Relaxed structures from a DFT study of Ir on Al's site in RuAl (Pm-3m)

They can include metastable forms and reference structures, such as a clean host or a free molecule. Learned potentials proposed many of the starting structures, and made any amorphous part.

A periodic cell (Al63IrRu64), relaxed in PBEsol:
128
Lattice="11.9032 0 0 0 11.9032 0 0 0 11.9032" pbc="T T T"
Ru 5.957 5.956 0.001
Ru 8.925 5.956 0.001
Ru 5.957 8.924 0.001
Ru 8.925 8.924 0.001
Ir 1.489 1.488 1.487
Al 4.456 1.488 1.487
Al 7.441 1.488 1.487
Al 10.426 1.488 1.487
Al 1.489 4.454 1.487
Al 4.474 4.472 1.487
Al 7.441 4.454 1.487
Al 10.408 4.473 1.487
Al 1.489 7.44 1.487
Al 4.456 7.44 1.487
Al 7.441 7.44 1.487
Al 10.427 7.44 1.487
Al 1.49 10.425 1.487
Al 4.474 10.407 1.487
Al 7.441 10.425 1.487
Al 10.408 10.407 1.487
Ru 2.99 2.989 2.988
Ru 5.942 2.979 2.977
Ru 8.94 2.979 2.977
Ru 11.892 2.989 2.988
Ru -0.001 5.94 2.977
Ru 2.98 5.94 2.977
Ru 5.957 5.956 2.972
Ru 8.925 5.956 2.972
Ru 2.98 8.939 2.977
Ru 5.957 8.924 2.972
Ru 8.925 8.924 2.972
Ru 11.902 8.939 2.977
Ru 2.99 11.89 2.988
Ru 5.942 11.901 2.977
Ru 8.94 11.901 2.977
Ru 11.892 11.89 2.988
Al 1.489 1.488 4.453
Al 4.474 1.488 4.471
Al 7.441 1.488 4.453
Al 10.408 1.488 4.471
Al 1.489 4.472 4.471
Al 4.487 4.486 4.485
Al 7.441 4.462 4.461
Al 10.395 4.486 4.485
Al 1.489 7.44 4.453
Al 4.464 7.44 4.461
Al 7.441 7.44 4.46
Al 10.418 7.44 4.461
Al 1.489 10.407 4.471
Al 4.487 10.394 4.485
Al 7.441 10.417 4.461
Al 10.395 10.393 4.485
Ru -0.001 2.979 5.939
Ru 2.98 2.979 5.939
Ru 2.98 11.901 5.939
Ru 11.902 11.901 5.939
Ru 5.957 0.002 5.954
Ru 8.925 0.002 5.954
Ru 5.957 2.974 5.954
Ru 8.925 2.974 5.954
Ru 0.004 5.956 5.954
Ru 2.975 5.956 5.954
Ru 5.958 5.957 5.955
Ru 8.924 5.957 5.955
Ru 0.004 8.924 5.954
Ru 2.975 8.924 5.954
Ru 5.958 8.923 5.955
Ru 8.924 8.923 5.955
Al 1.489 1.488 7.438
Al 4.456 1.488 7.438
Al 7.441 1.488 7.438
Al 10.427 1.488 7.438
Al 1.489 4.454 7.438
Al 4.464 4.462 7.438
Al 7.441 4.462 7.438
Al 10.418 4.462 7.438
Al 1.489 7.44 7.438
Al 4.463 7.44 7.438
Al 7.441 7.44 7.438
Al 10.419 7.44 7.438
Al 1.489 10.425 7.438
Al 4.464 10.417 7.438
Al 7.441 10.418 7.438
Al 10.418 10.417 7.438
Ru 5.957 0.002 8.922
Ru 8.925 0.002 8.922
Ru -0.001 2.979 8.938
Ru 2.98 2.979 8.938
Ru 5.957 2.974 8.922
Ru 8.925 2.974 8.922
Ru 0.004 5.956 8.923
Ru 2.975 5.956 8.922
Ru 5.958 5.957 8.922
Ru 8.924 5.957 8.921
Ru 0.004 8.924 8.923
Ru 2.975 8.924 8.922
Ru 5.958 8.923 8.921
Ru 8.924 8.923 8.922
Ru -0.001 11.901 8.938
Ru 2.98 11.901 8.938
Al 1.489 1.488 10.424
Al 4.474 1.488 10.405
Al 7.441 1.488 10.424
Al 10.408 1.488 10.406
Al 1.489 4.472 10.406
Al 4.487 4.486 10.392
Al 7.441 4.462 10.416
Al 10.395 4.486 10.392
Al 1.489 7.44 10.424
Al 4.464 7.44 10.416
Al 7.441 7.44 10.416
Al 10.418 7.44 10.416
Al 1.49 10.407 10.406
Al 4.487 10.393 10.392
Al 7.441 10.417 10.416
Al 10.395 10.393 10.392
Ru 2.99 2.989 11.889
Ru 5.942 2.979 11.899
Ru 8.94 2.979 11.899
Ru 11.891 2.989 11.889
Ru -0.001 5.94 11.899
Ru 2.98 5.94 11.899
Ru 2.98 8.939 11.899
Ru 11.902 8.939 11.899
Ru 2.991 11.89 11.889
Ru 5.942 11.901 11.899
Ru 8.94 11.901 11.899
Ru 11.892 11.89 11.889

A periodic cell (Al63IrRu64, net moment 1.4 μB), relaxed in PBEsol:
128
Lattice="11.9032 0 0 0 11.9032 0 0 0 11.9032" pbc="T T T"
Ru 5.956 5.956 0.003
Ru 8.923 5.956 0.003
Ru 5.956 8.923 0.003
Ru 8.923 8.923 0.003
Ir 1.488 1.488 1.488
Al 4.462 1.488 1.488
Al 7.44 1.488 1.488
Al 10.417 1.488 1.488
Al 1.488 4.462 1.488
Al 4.472 4.472 1.488
Al 7.44 4.455 1.488
Al 10.407 4.472 1.488
Al 1.488 7.44 1.488
Al 4.455 7.44 1.488
Al 7.44 7.44 1.488
Al 10.424 7.44 1.488
Al 1.488 10.417 1.488
Al 4.472 10.407 1.488
Al 7.44 10.424 1.488
Al 10.407 10.407 1.488
Ru 2.987 2.987 2.987
Ru 5.941 2.979 2.979
Ru 8.938 2.979 2.979
Ru 11.892 2.987 2.987
Ru 2.979 5.941 2.979
Ru 11.9 5.941 2.979
Ru 5.956 5.956 2.973
Ru 8.923 5.956 2.973
Ru 2.979 8.938 2.979
Ru 5.956 8.923 2.973
Ru 8.923 8.923 2.973
Ru 11.9 8.938 2.979
Ru 2.987 11.892 2.987
Ru 5.941 11.9 2.979
Ru 8.938 11.9 2.979
Ru 11.892 11.892 2.987
Al 1.488 1.488 4.462
Al 4.472 1.488 4.472
Al 7.44 1.488 4.455
Al 10.407 1.488 4.472
Al 1.488 4.472 4.472
Al 4.486 4.486 4.486
Al 7.44 4.464 4.464
Al 10.393 4.486 4.486
Al 1.488 7.44 4.455
Al 4.464 7.44 4.464
Al 7.44 7.44 4.462
Al 10.415 7.44 4.464
Al 1.488 10.407 4.472
Al 4.486 10.393 4.486
Al 7.44 10.415 4.464
Al 10.393 10.393 4.486
Ru 2.979 2.979 5.941
Ru 11.9 2.979 5.941
Ru 2.979 11.9 5.941
Ru 11.9 11.9 5.941
Ru 5.956 0.003 5.956
Ru 8.923 0.003 5.956
Ru 5.956 2.973 5.956
Ru 8.923 2.973 5.956
Ru 0.003 5.956 5.956
Ru 2.973 5.956 5.956
Ru 5.957 5.957 5.957
Ru 8.922 5.957 5.957
Ru 0.003 8.923 5.956
Ru 2.973 8.923 5.956
Ru 5.957 8.922 5.957
Ru 8.922 8.922 5.957
Al 1.488 1.488 7.44
Al 4.455 1.488 7.44
Al 7.44 1.488 7.44
Al 10.424 1.488 7.44
Al 1.488 4.455 7.44
Al 4.464 4.464 7.44
Al 7.44 4.462 7.44
Al 10.415 4.464 7.44
Al 1.488 7.44 7.44
Al 4.462 7.44 7.44
Al 7.44 7.44 7.44
Al 10.417 7.44 7.44
Al 1.488 10.424 7.44
Al 4.464 10.415 7.44
Al 7.44 10.417 7.44
Al 10.415 10.415 7.44
Ru 5.956 0.003 8.923
Ru 8.923 0.003 8.923
Ru 2.979 2.979 8.938
Ru 5.956 2.973 8.923
Ru 8.923 2.973 8.923
Ru 11.9 2.979 8.938
Ru 0.003 5.956 8.923
Ru 2.973 5.956 8.923
Ru 5.957 5.957 8.922
Ru 8.922 5.957 8.922
Ru 0.003 8.923 8.923
Ru 2.973 8.923 8.923
Ru 5.957 8.922 8.922
Ru 8.922 8.922 8.922
Ru 2.979 11.9 8.938
Ru 11.9 11.9 8.938
Al 1.488 1.488 10.417
Al 4.472 1.488 10.407
Al 7.44 1.488 10.424
Al 10.407 1.488 10.407
Al 1.488 4.472 10.407
Al 4.486 4.486 10.393
Al 7.44 4.464 10.415
Al 10.393 4.486 10.393
Al 1.488 7.44 10.424
Al 4.464 7.44 10.415
Al 7.44 7.44 10.417
Al 10.415 7.44 10.415
Al 1.488 10.407 10.407
Al 4.486 10.393 10.393
Al 7.44 10.415 10.415
Al 10.393 10.393 10.393
Ru 2.987 2.987 11.892
Ru 5.941 2.979 11.9
Ru 8.938 2.979 11.9
Ru 11.892 2.987 11.892
Ru 2.979 5.941 11.9
Ru 11.9 5.941 11.9
Ru 2.979 8.938 11.9
Ru 11.9 8.938 11.9
Ru 2.987 11.892 11.892
Ru 5.941 11.9 11.9
Ru 8.938 11.9 11.9
Ru 11.892 11.892 11.892

A periodic cell (Al63IrRu64, net moment 3.3 μB), relaxed in r2SCAN:
128
Lattice="11.9309 0 0 0 11.9309 0 0 0 11.9309" pbc="T T T"
Ru 5.969 5.969 0.003
Ru 8.945 5.969 0.003
Ru 5.969 8.945 0.003
Ru 8.945 8.945 0.003
Ir 1.491 1.491 1.491
Al 4.487 1.491 1.491
Al 7.457 1.491 1.491
Al 10.426 1.491 1.491
Al 1.491 4.487 1.491
Al 4.482 4.482 1.491
Al 7.457 4.466 1.491
Al 10.432 4.482 1.491
Al 1.491 7.457 1.491
Al 4.466 7.457 1.491
Al 7.457 7.457 1.491
Al 10.448 7.457 1.491
Al 1.491 10.426 1.491
Al 4.482 10.432 1.491
Al 7.457 10.448 1.491
Al 10.432 10.432 1.491
Ru 2.989 2.989 2.989
Ru 5.957 2.987 2.987
Ru 8.957 2.987 2.987
Ru 11.924 2.989 2.989
Ru 2.987 5.957 2.987
Ru 5.969 5.969 2.98
Ru 8.945 5.969 2.98
Ru 11.927 5.957 2.987
Ru 5.969 8.945 2.98
Ru 8.945 8.945 2.98
Ru 2.987 8.957 2.987
Ru 11.927 8.957 2.987
Ru 2.989 11.924 2.989
Ru 5.957 11.927 2.987
Ru 8.957 11.927 2.987
Ru 11.924 11.924 2.989
Al 1.491 1.491 4.487
Al 4.482 1.491 4.482
Al 7.457 1.491 4.466
Al 10.432 1.491 4.482
Al 1.491 4.482 4.482
Al 4.496 4.496 4.496
Al 7.457 4.475 4.475
Al 10.418 4.496 4.496
Al 1.491 7.457 4.466
Al 4.475 7.457 4.475
Al 7.457 7.457 4.472
Al 10.439 7.457 4.475
Al 1.491 10.432 4.482
Al 4.496 10.418 4.496
Al 7.457 10.439 4.475
Al 10.418 10.418 4.496
Ru 5.969 0.003 5.969
Ru 8.945 0.003 5.969
Ru 2.987 2.987 5.957
Ru 5.969 2.98 5.969
Ru 8.945 2.98 5.969
Ru 11.927 2.987 5.957
Ru 0.003 5.969 5.969
Ru 2.98 5.969 5.969
Ru 5.971 5.971 5.971
Ru 8.943 5.971 5.971
Ru 0.003 8.945 5.969
Ru 2.98 8.945 5.969
Ru 5.971 8.943 5.971
Ru 8.943 8.943 5.971
Ru 2.987 11.927 5.957
Ru 11.927 11.927 5.957
Al 1.491 1.491 7.457
Al 4.466 1.491 7.457
Al 7.457 1.491 7.457
Al 10.448 1.491 7.457
Al 1.491 4.466 7.457
Al 4.475 4.475 7.457
Al 7.457 4.472 7.457
Al 10.439 4.475 7.457
Al 1.491 7.457 7.457
Al 4.472 7.457 7.457
Al 7.457 7.457 7.457
Al 10.442 7.457 7.457
Al 1.491 10.448 7.457
Al 4.475 10.439 7.457
Al 7.457 10.442 7.457
Al 10.439 10.439 7.457
Ru 5.969 0.003 8.945
Ru 8.945 0.003 8.945
Ru 5.969 2.98 8.945
Ru 8.945 2.98 8.945
Ru 0.003 5.969 8.945
Ru 2.98 5.969 8.945
Ru 5.971 5.971 8.943
Ru 8.943 5.971 8.943
Ru 0.003 8.945 8.945
Ru 2.98 8.945 8.945
Ru 5.971 8.943 8.943
Ru 8.943 8.943 8.943
Ru 2.987 2.987 8.957
Ru 11.927 2.987 8.957
Ru 2.987 11.927 8.957
Ru 11.927 11.927 8.957
Al 1.491 1.491 10.426
Al 4.482 1.491 10.432
Al 7.457 1.491 10.448
Al 10.432 1.491 10.432
Al 1.491 4.482 10.432
Al 4.496 4.496 10.418
Al 7.457 4.475 10.439
Al 10.418 4.496 10.418
Al 1.491 7.457 10.448
Al 4.475 7.457 10.439
Al 7.457 7.457 10.442
Al 10.439 7.457 10.439
Al 1.491 10.432 10.432
Al 4.496 10.418 10.418
Al 7.457 10.439 10.439
Al 10.418 10.418 10.418
Ru 2.989 2.989 11.924
Ru 5.957 2.987 11.927
Ru 8.957 2.987 11.927
Ru 11.924 2.989 11.924
Ru 2.987 5.957 11.927
Ru 11.927 5.957 11.927
Ru 2.987 8.957 11.927
Ru 11.927 8.957 11.927
Ru 2.989 11.924 11.924
Ru 5.957 11.927 11.927
Ru 8.957 11.927 11.927
Ru 11.924 11.924 11.924

A periodic cell (Al63IrRu64, net moment 1.8 μB), relaxed in RPBE:
128
Lattice="12.0847 0 0 0 12.0847 0 0 0 12.0847" pbc="T T T"
Ru 6.046 6.046 0.002
Ru 9.06 6.046 0.002
Ru 6.046 9.06 0.002
Ru 9.06 9.06 0.002
Ir 1.511 1.511 1.511
Al 4.531 1.511 1.511
Al 7.553 1.511 1.511
Al 10.575 1.511 1.511
Al 1.511 4.531 1.511
Al 4.541 4.541 1.511
Al 7.553 4.524 1.511
Al 10.565 4.541 1.511
Al 1.511 7.553 1.511
Al 4.524 7.553 1.511
Al 7.553 7.553 1.511
Al 10.582 7.553 1.511
Al 1.511 10.575 1.511
Al 4.541 10.565 1.511
Al 7.553 10.582 1.511
Al 10.565 10.565 1.511
Ru 3.032 3.032 3.032
Ru 6.032 3.025 3.025
Ru 9.074 3.025 3.025
Ru 12.074 3.032 3.032
Ru 3.025 6.032 3.025
Ru 6.046 6.046 3.019
Ru 9.06 6.046 3.019
Ru 12.081 6.032 3.025
Ru 3.025 9.074 3.025
Ru 6.046 9.06 3.019
Ru 9.06 9.06 3.019
Ru 12.081 9.074 3.025
Ru 3.032 12.074 3.032
Ru 6.032 12.081 3.025
Ru 9.074 12.081 3.025
Ru 12.074 12.074 3.032
Al 1.511 1.511 4.531
Al 4.541 1.511 4.541
Al 7.553 1.511 4.524
Al 10.565 1.511 4.541
Al 1.511 4.541 4.541
Al 7.553 4.532 4.532
Al 1.511 7.553 4.524
Al 4.532 7.553 4.532
Al 7.553 7.553 4.53
Al 10.574 7.553 4.532
Al 1.511 10.565 4.541
Al 7.553 10.574 4.532
Al 4.555 4.555 4.555
Al 10.551 4.555 4.555
Al 4.555 10.551 4.555
Al 10.551 10.551 4.555
Ru 6.046 0.002 6.046
Ru 9.06 0.002 6.046
Ru 3.025 3.025 6.032
Ru 6.046 3.019 6.046
Ru 9.06 3.019 6.046
Ru 12.081 3.025 6.032
Ru 0.002 6.046 6.046
Ru 3.019 6.046 6.046
Ru 6.048 6.048 6.048
Ru 9.058 6.048 6.048
Ru 0.002 9.06 6.046
Ru 3.019 9.06 6.046
Ru 6.048 9.058 6.048
Ru 9.058 9.058 6.048
Ru 3.025 12.081 6.032
Ru 12.081 12.081 6.032
Al 1.511 1.511 7.553
Al 4.524 1.511 7.553
Al 7.553 1.511 7.553
Al 10.582 1.511 7.553
Al 1.511 4.524 7.553
Al 4.532 4.532 7.553
Al 7.553 4.53 7.553
Al 10.574 4.532 7.553
Al 1.511 7.553 7.553
Al 4.53 7.553 7.553
Al 7.553 7.553 7.553
Al 10.576 7.553 7.553
Al 1.511 10.582 7.553
Al 4.532 10.574 7.553
Al 7.553 10.576 7.553
Al 10.574 10.574 7.553
Ru 6.046 0.002 9.06
Ru 9.06 0.002 9.06
Ru 3.025 3.025 9.074
Ru 6.046 3.019 9.06
Ru 9.06 3.019 9.06
Ru 12.081 3.025 9.074
Ru 0.002 6.046 9.06
Ru 3.019 6.046 9.06
Ru 6.048 6.048 9.058
Ru 9.058 6.048 9.058
Ru 0.002 9.06 9.06
Ru 3.019 9.06 9.06
Ru 6.048 9.058 9.058
Ru 9.058 9.058 9.058
Ru 3.025 12.081 9.074
Ru 12.081 12.081 9.074
Al 1.511 1.511 10.575
Al 4.541 1.511 10.565
Al 7.553 1.511 10.582
Al 10.565 1.511 10.565
Al 1.511 4.541 10.565
Al 7.553 4.532 10.574
Al 4.555 4.555 10.551
Al 10.551 4.555 10.551
Al 1.511 7.553 10.582
Al 4.532 7.553 10.574
Al 7.553 7.553 10.576
Al 10.574 7.553 10.574
Al 1.511 10.565 10.565
Al 4.555 10.551 10.551
Al 7.553 10.574 10.574
Al 10.551 10.551 10.551
Ru 3.032 3.032 12.074
Ru 6.032 3.025 12.081
Ru 9.074 3.025 12.081
Ru 12.074 3.032 12.074
Ru 3.025 6.032 12.081
Ru 12.081 6.032 12.081
Ru 3.025 9.074 12.081
Ru 12.081 9.074 12.081
Ru 3.032 12.074 12.074
Ru 6.032 12.081 12.081
Ru 9.074 12.081 12.081
Ru 12.074 12.074 12.074
